Relaxed structures: Fm-3m NaI(110) on C2/c Y2SiO5(10-1)

6 cells of NaI(110) on 2 of Y2SiO5(10-1), with [001] along [101]; the film is strained by −0.9% and −2.1% in the plane and +1.1% along its normal. The learned potential PET-MAD placed the film on the substrate, for up to three pairs of terminations. DFT then relaxed up to 6 Å on each side of the interface, with the rest of the substrate held and the rest of the film rigid, and the same atoms of each slab alone.

The interface (48 I, 48 Na, 160 O, 32 Si and 64 Y atoms), relaxed in r2SCAN+rVV10:
352
Lattice="0 12.4875 0 -13.4079 0 0 0 0 51.84" pbc="T T F"
O -13.013 9.418 6.747
O -6.309 9.418 6.747
O -10.424 3.178 6.772
O -3.72 3.178 6.772
O -11.624 0.654 6.909
O -4.92 0.654 6.909
O -11.823 6.897 6.912
O -5.119 6.897 6.912
Y -11.698 4.808 7.472
Y -4.994 4.808 7.472
Y -11.753 11.051 7.466
Y -5.049 11.051 7.466
Si -10.818 1.858 7.622
Si -4.114 1.858 7.622
Si -12.64 8.102 7.611
Si -5.936 8.102 7.611
O -7.081 4.35 7.702
O -0.377 4.35 7.702
O -9.669 10.589 7.703
O -2.965 10.589 7.703
Y -7.441 2.315 8.416
Y -0.737 2.315 8.416
O -7.265 7.563 8.437
O -0.561 7.563 8.437
Y -9.325 8.552 8.418
Y -2.621 8.552 8.418
O -9.497 1.316 8.459
O -2.793 1.316 8.459
O -11.886 2.506 8.737
O -5.182 2.506 8.737
O -11.584 8.751 8.737
O -4.88 8.751 8.737
O -7.081 0.091 9.104
O -0.377 0.091 9.104
O -9.677 6.327 9.104
O -2.973 6.327 9.104
Y -7.578 5.545 9.507
Y -0.874 5.545 9.507
Y -9.175 11.784 9.512
Y -2.471 11.784 9.512
O -12.025 5.298 9.684
O -5.321 5.298 9.684
O -11.437 11.54 9.681
O -4.733 11.54 9.681
O -7.439 3.351 10.298
O -0.736 3.351 10.298
Si -10.657 5.924 10.345
Si -3.953 5.924 10.345
O -9.323 9.591 10.3
O -2.619 9.591 10.3
Si -12.803 12.168 10.341
Si -6.099 12.168 10.341
Y -11.762 3.095 10.875
Y -5.058 3.095 10.875
Y -11.702 9.342 10.874
Y -4.998 9.342 10.874
O -10.036 4.613 11.079
O -3.332 4.613 11.079
O -6.728 10.858 11.071
O -0.025 10.858 11.071
O -12.49 0.916 11.311
O -5.786 0.916 11.311
O -10.968 7.162 11.31
O -4.264 7.162 11.31
O -7.665 5.852 11.829
O -0.961 5.852 11.829
O -9.094 12.095 11.831
O -2.389 12.095 11.831
O -10.065 2.121 12.116
O -3.361 2.121 12.116
O -13.399 8.365 12.116
O -6.695 8.365 12.116
Y -8.346 3.652 12.307
Y -1.642 3.652 12.307
Y -8.414 9.896 12.307
Y -1.71 9.896 12.307
O -12.759 3.321 12.787
O -6.055 3.321 12.787
O -10.705 9.565 12.787
O -4.001 9.565 12.787
Si -9.445 0.807 12.858
Si -2.741 0.807 12.858
Si -7.315 7.051 12.858
Si -0.611 7.051 12.858
Y -12.559 1.166 13.53
Y -5.855 1.166 13.53
Y -10.905 7.409 13.53
Y -4.201 7.409 13.53
O -8.118 1.431 13.602
O -1.414 1.431 13.602
O -8.642 7.675 13.602
O -1.938 7.675 13.602
O -10.494 0.32 14.004
O -3.79 0.32 14.004
O -12.97 6.564 14.004
O -6.266 6.564 14.004
O -10.494 5.276 14.204
O -3.79 5.276 14.204
O -12.97 11.52 14.204
O -6.266 11.52 14.204
O -8.118 4.165 14.607
O -1.414 4.165 14.607
O -8.642 10.408 14.607
O -1.938 10.408 14.607
Y -12.559 4.43 14.679
Y -5.855 4.43 14.679
Y -10.905 10.674 14.679
Y -4.201 10.674 14.679
O -12.759 2.274 15.422
O -6.055 2.274 15.422
Si -9.445 4.789 15.351
Si -2.741 4.789 15.351
O -10.705 8.518 15.422
O -4.001 8.518 15.422
Si -7.315 11.032 15.351
Si -0.611 11.032 15.351
Y -8.346 1.943 15.902
Y -1.642 1.943 15.902
Y -8.414 8.187 15.902
Y -1.71 8.187 15.902
O -10.065 3.474 16.093
O -3.361 3.474 16.093
O -13.399 9.718 16.093
O -6.695 9.718 16.093
O -9.074 6.005 16.344
O -2.37 6.005 16.344
O -7.686 12.249 16.344
O -0.982 12.249 16.344
O -12.426 4.715 16.931
O -5.722 4.715 16.931
O -11.038 10.959 16.931
O -4.334 10.959 16.931
O -10.047 1.002 17.182
O -3.344 1.002 17.182
O -6.713 7.246 17.182
O -0.009 7.246 17.182
Y -11.765 2.533 17.373
Y -5.062 2.533 17.373
Y -11.698 8.777 17.373
Y -4.994 8.777 17.373
O -7.353 2.202 17.853
O -0.649 2.202 17.853
Si -12.797 5.932 17.924
Si -6.093 5.932 17.924
O -9.407 8.446 17.853
O -2.703 8.446 17.853
Si -10.667 12.175 17.924
Si -3.963 12.175 17.924
Y -7.553 0.046 18.596
Y -0.849 0.046 18.596
Y -9.207 6.29 18.596
Y -2.503 6.29 18.596
O -11.994 0.312 18.668
O -5.29 0.312 18.668
O -11.47 6.556 18.668
O -4.766 6.556 18.668
O -7.142 5.444 19.071
O -0.438 5.444 19.071
O -9.618 11.688 19.071
O -2.914 11.688 19.071
O -9.618 4.157 19.271
O -2.914 4.157 19.271
O -7.142 10.4 19.271
O -0.438 10.4 19.271
O -11.994 3.046 19.673
O -5.29 3.046 19.673
Y -7.553 3.311 19.745
Y -0.849 3.311 19.745
O -11.47 9.289 19.673
O -4.766 9.289 19.673
Y -9.207 9.555 19.745
Y -2.503 9.555 19.745
Si -10.667 3.669 20.417
Si -3.963 3.669 20.417
Si -12.797 9.913 20.417
Si -6.093 9.913 20.417
O -7.353 1.155 20.488
O -0.649 1.155 20.488
O -9.407 7.399 20.488
O -2.703 7.399 20.488
Y -11.765 0.824 20.968
Y -5.062 0.824 20.968
Y -11.698 7.068 20.968
Y -4.994 7.068 20.968
O -3.335 2.347 21.142
O -6.721 8.591 21.14
O -10.041 2.356 21.156
O -0.014 8.6 21.156
O -11.021 4.877 21.435
O -4.321 4.89 21.403
O -12.444 11.121 21.434
O -5.734 11.135 21.401
O -7.656 3.598 21.992
O -0.956 3.589 21.993
O -9.099 9.834 21.993
O -2.399 9.843 21.993
O -13.394 6.131 22.239
O -10.073 12.374 22.242
O -6.628 6.112 22.31
O -3.43 12.354 22.316
Y -8.334 1.418 22.445
Y -1.655 1.415 22.428
Y -8.4 7.661 22.427
Y -1.722 7.662 22.445
O -12.723 1.09 22.941
O -6 1.127 22.923
O -10.742 7.333 22.943
O -4.055 7.366 22.925
Si -7.28 4.786 23.008
Si -0.595 4.813 22.978
Si -2.775 11.028 23.013
Si -9.46 11.057 22.98
Y -10.886 5.173 23.712
Y -4.25 5.176 23.655
O -1.935 5.446 23.692
O -8.625 5.457 23.683
Y -12.573 11.418 23.709
Y -5.801 11.421 23.651
O -8.119 11.692 23.692
O -1.43 11.699 23.688
O -12.951 4.333 24.132
O -10.51 10.573 24.134
O -6.282 4.283 24.197
O -6.323 9.346 24.226
O -3.774 10.521 24.199
O -3.736 3.103 24.253
O -10.434 3.04 24.429
O -13.029 9.289 24.422
O -8.018 1.917 24.679
O -1.368 1.973 24.66
O -8.687 8.215 24.664
O -2.036 8.162 24.681
Y -5.698 2.058 24.822
Y -12.523 2.17 24.808
Y -4.362 8.297 24.823
Y -10.944 8.411 24.812
Si -2.684 2.621 25.412
Si -7.364 8.867 25.397
O -6.138 0.048 25.499
Si -9.276 2.588 25.505
O -3.908 6.289 25.506
Si -0.774 8.833 25.5
O -12.937 0.118 25.599
O -10.52 6.359 25.599
Y -8.371 6.004 25.879
Y -1.88 5.958 25.932
Y -8.164 12.203 25.934
Y -1.675 12.246 25.886
O -6.631 7.559 26.026
O -3.401 1.311 26.051
O -0.212 7.542 26.34
O -9.822 1.3 26.358
O -2.253 3.821 26.397
O -8.726 3.854 26.352
O -7.781 10.065 26.388
O -1.32 10.095 26.358
Na -11.588 0.249 27.429
Na -11.87 6.492 27.431
I -12.347 3.446 27.77
I -11.085 9.694 27.777
Na -9.091 3.207 28.495
Na -0.935 9.456 28.502
Na -2.21 3.316 28.691
Na -7.789 9.566 28.675
I -1.739 0.127 28.973
I -7.548 0.336 28.995
I -8.266 6.377 28.951
I -2.384 6.56 29.018
I -4.865 3.287 31.039
I -5.032 9.53 31.037
Na -4.978 0.164 31.163
Na -4.904 6.409 31.191
I -9.517 3.251 31.518
I -0.498 3.3 31.511
I -0.379 9.486 31.51
I -9.401 9.556 31.506
Na -9.304 0.143 31.603
Na -0.582 6.375 31.611
Na -0.459 0.168 31.713
Na -9.438 6.422 31.722
Na -7.068 3.28 33.508
Na -2.825 9.523 33.506
I -2.804 0.143 33.65
Na -2.816 3.281 33.561
I -7.087 6.39 33.648
Na -7.074 9.531 33.556
I -11.611 0.156 33.74
I -7.077 0.177 33.68
Na -11.691 3.278 33.729
I -11.688 6.401 33.746
I -2.809 6.418 33.688
Na -11.612 9.524 33.727
Na -9.415 0.159 35.979
Na -4.945 0.159 35.979
Na -0.476 0.159 35.979
I -9.415 3.281 35.979
I -4.945 3.281 35.979
I -0.476 3.281 35.979
Na -9.415 6.403 35.979
Na -4.945 6.403 35.979
Na -0.476 6.403 35.979
I -9.415 9.525 35.979
I -4.945 9.525 35.979
I -0.476 9.525 35.979
I -11.649 0.159 38.261
I -7.18 0.159 38.261
I -2.711 0.159 38.261
Na -11.649 3.281 38.261
Na -7.18 3.281 38.261
Na -2.711 3.281 38.261
I -11.649 6.403 38.261
I -7.18 6.403 38.261
I -2.711 6.403 38.261
Na -11.649 9.525 38.261
Na -7.18 9.525 38.261
Na -2.711 9.525 38.261
Na -9.415 0.159 40.542
Na -4.945 0.159 40.542
Na -0.476 0.159 40.542
I -9.415 3.281 40.542
I -4.945 3.281 40.542
I -0.476 3.281 40.542
Na -9.415 6.403 40.542
Na -4.945 6.403 40.542
Na -0.476 6.403 40.542
I -9.415 9.525 40.542
I -4.945 9.525 40.542
I -0.476 9.525 40.542
I -11.651 0.162 42.774
I -7.181 0.162 42.774
I -2.712 0.162 42.774
I -11.651 6.405 42.774
I -7.181 6.405 42.774
I -2.712 6.405 42.774
Na -11.644 3.284 42.917
Na -7.175 3.284 42.917
Na -2.705 3.284 42.917
Na -11.644 9.528 42.917
Na -7.175 9.528 42.917
Na -2.705 9.528 42.917
Na -9.418 0.164 44.868
Na -4.949 0.164 44.868
Na -0.48 0.164 44.868
Na -9.418 6.408 44.868
Na -4.949 6.408 44.868
Na -0.48 6.408 44.868
I -9.412 3.283 45.15
I -4.943 3.283 45.15
I -0.474 3.283 45.15
I -9.412 9.527 45.15
I -4.943 9.527 45.15
I -0.474 9.527 45.15

The strained slab of Fm-3m NaI(110) alone (48 I and 48 Na atoms), relaxed in r2SCAN+rVV10:
96
Lattice="0 12.4875 0 -13.4079 0 0 0 0 32" pbc="T T F"
I -0.472 3.276 6.879
I -0.481 9.524 6.889
Na -0.483 0.156 7.184
Na -0.479 6.401 7.176
I -11.537 0.163 9.147
I -11.529 6.407 9.137
I -2.81 0.16 9.162
Na -11.745 3.288 9.221
Na -2.615 3.281 9.218
I -2.811 6.397 9.157
Na -11.743 9.53 9.223
Na -2.613 9.523 9.228
Na -0.461 6.401 11.344
Na -0.469 0.16 11.353
I -9.406 3.284 11.364
I -4.947 3.283 11.365
I -9.394 9.526 11.353
I -4.952 9.525 11.369
Na -9.51 0.162 11.519
Na -4.842 0.161 11.52
I -0.471 3.282 11.473
Na -9.521 6.407 11.531
Na -4.849 6.404 11.517
I -0.461 9.521 11.471
I -7.176 0.159 13.649
Na -7.177 3.283 13.607
Na -7.177 9.525 13.609
I -11.671 0.158 13.715
I -2.68 0.16 13.716
Na -11.599 3.281 13.668
Na -2.755 3.281 13.668
I -11.673 6.406 13.721
I -7.177 6.405 13.651
I -2.68 6.402 13.715
Na -11.59 9.526 13.664
Na -2.75 9.524 13.668
Na -9.41 0.16 15.95
Na -4.94 0.16 15.95
Na -0.471 0.16 15.95
I -9.41 3.282 15.95
I -4.94 3.282 15.95
I -0.471 3.282 15.95
Na -9.41 6.404 15.95
Na -4.94 6.404 15.95
Na -0.471 6.404 15.95
I -9.41 9.526 15.95
I -4.94 9.526 15.95
I -0.471 9.526 15.95
I -11.644 0.16 18.232
I -7.175 0.16 18.232
I -2.706 0.16 18.232
Na -11.644 3.282 18.232
Na -7.175 3.282 18.232
Na -2.706 3.282 18.232
I -11.644 6.404 18.232
I -7.175 6.404 18.232
I -2.706 6.404 18.232
Na -11.644 9.526 18.232
Na -7.175 9.526 18.232
Na -2.706 9.526 18.232
Na -9.41 0.16 20.513
Na -4.94 0.16 20.513
Na -0.471 0.16 20.513
I -9.41 3.282 20.513
I -4.94 3.282 20.513
I -0.471 3.282 20.513
Na -9.41 6.404 20.513
Na -4.94 6.404 20.513
Na -0.471 6.404 20.513
I -9.41 9.526 20.513
I -4.94 9.526 20.513
I -0.471 9.526 20.513
I -11.646 0.162 22.745
I -7.176 0.162 22.745
I -2.707 0.162 22.745
I -11.646 6.406 22.745
I -7.176 6.406 22.745
I -2.707 6.406 22.745
Na -11.639 3.285 22.889
Na -7.17 3.285 22.889
Na -2.7 3.285 22.889
Na -11.639 9.529 22.889
Na -7.17 9.529 22.889
Na -2.7 9.529 22.889
Na -9.413 0.165 24.84
Na -4.944 0.165 24.84
Na -0.475 0.165 24.84
Na -9.413 6.408 24.84
Na -4.944 6.408 24.84
Na -0.475 6.408 24.84
I -9.408 3.284 25.121
I -4.938 3.284 25.121
I -0.469 3.284 25.121
I -9.408 9.528 25.121
I -4.938 9.528 25.121
I -0.469 9.528 25.121

The interface (48 I, 48 Na, 160 O, 32 Si and 64 Y atoms), relaxed in r2SCAN+rVV10:
352
Lattice="0 12.4875 0 -13.4079 0 0 0 0 51.2" pbc="T T F"
O -9.46 6.205 6.668
O -2.756 6.205 6.668
O -7.301 12.444 6.67
O -0.597 12.444 6.67
O -12.034 5.324 7.107
O -5.33 5.324 7.107
O -11.432 11.562 7.104
O -4.728 11.562 7.104
Y -7.505 5.537 7.255
Y -0.8 5.537 7.255
Y -9.258 11.778 7.251
Y -2.554 11.778 7.251
Si -10.624 5.902 7.736
Si -3.92 5.902 7.736
Si -12.84 12.144 7.737
Si -6.136 12.144 7.737
O -7.407 3.556 7.861
O -0.704 3.556 7.861
O -9.353 9.799 7.862
O -2.649 9.799 7.862
Y -11.947 3.179 8.368
Y -5.243 3.179 8.368
Y -11.516 9.421 8.368
Y -4.812 9.421 8.368
O -12.511 0.965 8.676
O -5.807 0.965 8.676
O -10.191 4.616 8.677
O -3.487 4.616 8.677
O -10.945 7.208 8.678
O -4.24 7.208 8.678
O -13.268 10.86 8.683
O -6.564 10.86 8.683
O -7.731 5.846 9.394
O -1.027 5.846 9.394
O -9.031 12.091 9.39
O -2.327 12.091 9.39
O -10.101 2.072 9.509
O -3.397 2.072 9.509
O -13.364 8.314 9.51
O -6.66 8.314 9.51
Y -8.448 3.655 9.788
Y -1.744 3.655 9.788
Y -8.31 9.901 9.788
Y -1.606 9.901 9.788
Si -9.475 0.823 10.341
Si -2.771 0.823 10.341
O -12.797 3.321 10.299
O -6.093 3.321 10.299
Si -7.286 7.066 10.344
Si -0.582 7.066 10.344
O -10.667 9.565 10.299
O -3.963 9.565 10.299
Y -12.61 1.146 10.966
Y -5.906 1.146 10.966
Y -10.854 7.391 10.967
Y -4.15 7.391 10.967
O -8.174 1.468 11.1
O -1.47 1.468 11.1
O -8.587 7.712 11.102
O -1.883 7.712 11.102
O -10.54 0.327 11.46
O -3.836 0.327 11.46
O -12.926 6.572 11.466
O -6.222 6.572 11.466
O -10.487 5.271 11.702
O -3.783 5.271 11.702
O -12.979 11.515 11.701
O -6.275 11.515 11.701
O -8.118 4.165 12.105
O -1.414 4.165 12.105
O -8.642 10.408 12.105
O -1.938 10.408 12.105
Y -12.559 4.43 12.177
Y -5.855 4.43 12.177
Y -10.905 10.674 12.177
Y -4.201 10.674 12.177
Si -9.445 4.789 12.848
Si -2.741 4.789 12.848
Si -7.315 11.032 12.848
Si -0.611 11.032 12.848
O -12.759 2.274 12.92
O -6.055 2.274 12.92
O -10.705 8.518 12.92
O -4.001 8.518 12.92
Y -8.346 1.943 13.4
Y -1.642 1.943 13.4
Y -8.414 8.187 13.4
Y -1.71 8.187 13.4
O -10.065 3.474 13.591
O -3.361 3.474 13.591
O -13.399 9.718 13.591
O -6.695 9.718 13.591
O -9.074 6.005 13.842
O -2.37 6.005 13.842
O -7.686 12.249 13.842
O -0.982 12.249 13.842
O -12.426 4.715 14.429
O -5.722 4.715 14.429
O -11.038 10.959 14.429
O -4.334 10.959 14.429
O -10.047 1.002 14.68
O -3.344 1.002 14.68
O -6.713 7.246 14.68
O -0.009 7.246 14.68
Y -11.765 2.533 14.871
Y -5.062 2.533 14.871
Y -11.698 8.777 14.871
Y -4.994 8.777 14.871
O -7.353 2.202 15.351
O -0.649 2.202 15.351
Si -12.797 5.932 15.422
Si -6.093 5.932 15.422
O -9.407 8.446 15.351
O -2.703 8.446 15.351
Si -10.667 12.175 15.422
Si -3.963 12.175 15.422
Y -7.553 0.046 16.094
Y -0.849 0.046 16.094
Y -9.207 6.29 16.094
Y -2.503 6.29 16.094
O -11.994 0.312 16.166
O -5.29 0.312 16.166
O -11.47 6.556 16.166
O -4.766 6.556 16.166
O -7.142 5.444 16.568
O -0.438 5.444 16.568
O -9.618 11.688 16.568
O -2.914 11.688 16.568
O -9.618 4.157 16.768
O -2.914 4.157 16.768
O -7.142 10.4 16.768
O -0.438 10.4 16.768
O -11.994 3.046 17.171
O -5.29 3.046 17.171
Y -7.553 3.311 17.243
Y -0.849 3.311 17.243
O -11.47 9.289 17.171
O -4.766 9.289 17.171
Y -9.207 9.555 17.243
Y -2.503 9.555 17.243
Si -10.667 3.669 17.915
Si -3.963 3.669 17.915
Si -12.797 9.913 17.915
Si -6.093 9.913 17.915
O -7.353 1.155 17.986
O -0.649 1.155 17.986
O -9.407 7.399 17.986
O -2.703 7.399 17.986
Y -11.765 0.824 18.466
Y -5.062 0.824 18.466
Y -11.698 7.068 18.466
Y -4.994 7.068 18.466
O -10.047 2.355 18.657
O -3.344 2.355 18.657
O -6.713 8.599 18.657
O -0.009 8.599 18.657
O -11.038 4.886 18.908
O -4.334 4.886 18.908
O -12.426 11.13 18.908
O -5.722 11.13 18.908
O -7.686 3.596 19.495
O -0.982 3.596 19.495
O -9.074 9.84 19.495
O -2.37 9.84 19.495
O -13.399 6.127 19.746
O -6.695 6.127 19.746
O -10.065 12.37 19.746
O -3.361 12.37 19.746
Y -8.346 1.414 19.937
Y -1.642 1.414 19.937
Y -8.414 7.658 19.937
Y -1.71 7.658 19.937
O -12.759 1.083 20.417
O -6.055 1.083 20.417
O -10.705 7.327 20.417
O -4.001 7.327 20.417
Si -7.315 4.812 20.488
Si -0.611 4.812 20.488
Si -9.445 11.056 20.488
Si -2.741 11.056 20.488
Y -10.893 5.173 21.157
Y -4.213 5.166 21.159
O -8.641 5.422 21.235
O -1.945 5.431 21.218
Y -12.547 11.41 21.159
Y -5.867 11.416 21.157
O -8.119 11.665 21.235
O -1.407 11.674 21.218
O -12.98 4.344 21.649
O -6.278 4.31 21.632
O -10.482 10.554 21.632
O -3.78 10.587 21.648
O -10.518 3.039 21.891
O -3.841 3.04 21.884
O -12.919 9.285 21.886
O -6.243 9.284 21.892
O -8.167 1.85 22.235
O -1.474 1.908 22.244
O -8.595 8.096 22.236
O -1.879 8.152 22.245
Y -12.601 2.206 22.32
Y -4.16 8.449 22.32
Y -5.894 2.182 22.367
Y -10.866 8.425 22.368
O -12.772 0.063 23.009
Si -9.45 2.52 22.998
Si -2.783 2.545 23.013
O -3.989 6.307 23.009
Si -7.31 8.764 23
Si -0.569 8.789 23.014
O -6.076 0.007 23.055
O -10.684 6.251 23.056
Y -1.655 5.989 23.493
Y -1.697 12.232 23.493
Y -8.303 5.902 23.556
Y -8.459 12.145 23.555
O -10.092 1.294 23.849
O -3.408 1.265 23.801
O -13.351 7.508 23.801
O -6.669 7.536 23.848
O -8.959 3.713 23.964
O -2.362 3.772 23.974
O -7.801 9.957 23.968
O -0.99 10.015 23.977
O -12.614 2.441 24.583
O -6.452 4.968 24.6
O -4.151 8.686 24.582
O -10.309 11.211 24.6
O -5.831 2.355 24.664
O -10.929 8.598 24.665
O -0.051 5.022 24.847
O -3.302 11.266 24.844
Y -5.241 0.176 25.02
Y -11.903 0.275 24.986
Y -11.521 6.419 25.023
Y -4.859 6.52 24.986
O -9.353 5.946 25.447
O -2.715 6.181 25.392
O -7.41 12.195 25.444
O -0.638 12.424 25.394
Si -12.897 3.675 25.588
Si -6.066 3.697 25.553
Si -10.696 9.941 25.553
Si -3.866 9.921 25.585
Y -9.259 3.975 26.109
Y -2.476 4.282 26.103
Y -7.504 10.226 26.114
Y -0.878 10.526 26.107
O -11.464 4.224 26.179
O -5.297 10.474 26.175
O -4.662 4.172 26.302
O -12.1 10.416 26.301
O -7.222 3.503 26.674
O -9.541 9.749 26.676
O -0.522 3.33 26.816
O -2.835 9.573 26.814
I -10.565 1.131 27.927
I -6.21 7.387 27.924
Na -12.078 3.999 28.321
Na -4.677 10.265 28.316
I -5.852 0.574 28.48
Na -5.942 3.809 28.463
I -10.962 6.829 28.469
Na -10.831 10.058 28.461
I -1.76 5.993 28.796
I -1.642 12.251 28.786
Na -1.386 2.709 28.856
Na -1.994 8.94 28.855
Na -8.327 0.608 30.45
Na -8.478 6.854 30.437
I -8.355 3.724 30.623
I -8.448 9.963 30.636
I -3.9 3.351 30.876
I -12.905 9.599 30.862
Na -12.826 0.207 30.956
Na -3.963 0.243 30.962
Na -12.844 6.487 30.958
Na -3.988 6.451 30.954
I -12.849 3.316 31.123
I -3.949 9.559 31.121
I -10.56 0.357 33.074
I -6.223 0.369 33.12
Na -10.46 3.496 33.098
Na -6.244 3.479 33.053
I -10.585 6.613 33.117
I -6.248 6.601 33.075
Na -10.564 9.723 33.053
Na -6.341 9.738 33.099
I -1.699 0.304 33.188
Na -1.743 3.433 33.233
I -1.699 6.549 33.187
Na -1.653 9.676 33.23
Na -12.873 0.345 35.434
Na -8.403 0.345 35.434
Na -3.934 0.345 35.434
I -12.873 3.467 35.434
I -8.403 3.467 35.434
I -3.934 3.467 35.434
Na -12.873 6.588 35.434
Na -8.403 6.588 35.434
Na -3.934 6.588 35.434
I -12.873 9.71 35.434
I -8.403 9.71 35.434
I -3.934 9.71 35.434
I -10.638 0.345 37.715
I -6.169 0.345 37.715
I -1.699 0.345 37.715
Na -10.638 3.467 37.715
Na -6.169 3.467 37.715
Na -1.699 3.467 37.715
I -10.638 6.588 37.715
I -6.169 6.588 37.715
I -1.699 6.588 37.715
Na -10.638 9.71 37.715
Na -6.169 9.71 37.715
Na -1.699 9.71 37.715
Na -12.873 0.345 39.997
Na -8.403 0.345 39.997
Na -3.934 0.345 39.997
I -12.873 3.467 39.997
I -8.403 3.467 39.997
I -3.934 3.467 39.997
Na -12.873 6.588 39.997
Na -8.403 6.588 39.997
Na -3.934 6.588 39.997
I -12.873 9.71 39.997
I -8.403 9.71 39.997
I -3.934 9.71 39.997
I -10.639 0.347 42.229
I -6.17 0.347 42.229
I -1.701 0.347 42.229
I -10.639 6.591 42.229
I -6.17 6.591 42.229
I -1.701 6.591 42.229
Na -10.633 3.47 42.373
Na -6.163 3.47 42.373
Na -1.694 3.47 42.373
Na -10.633 9.713 42.373
Na -6.163 9.713 42.373
Na -1.694 9.713 42.373
Na -12.876 0.349 44.323
Na -8.407 0.349 44.323
Na -3.938 0.349 44.323
Na -12.876 6.593 44.323
Na -8.407 6.593 44.323
Na -3.938 6.593 44.323
I -12.87 3.469 44.605
I -8.401 3.469 44.605
I -3.932 3.469 44.605
I -12.87 9.713 44.605
I -8.401 9.713 44.605
I -3.932 9.713 44.605
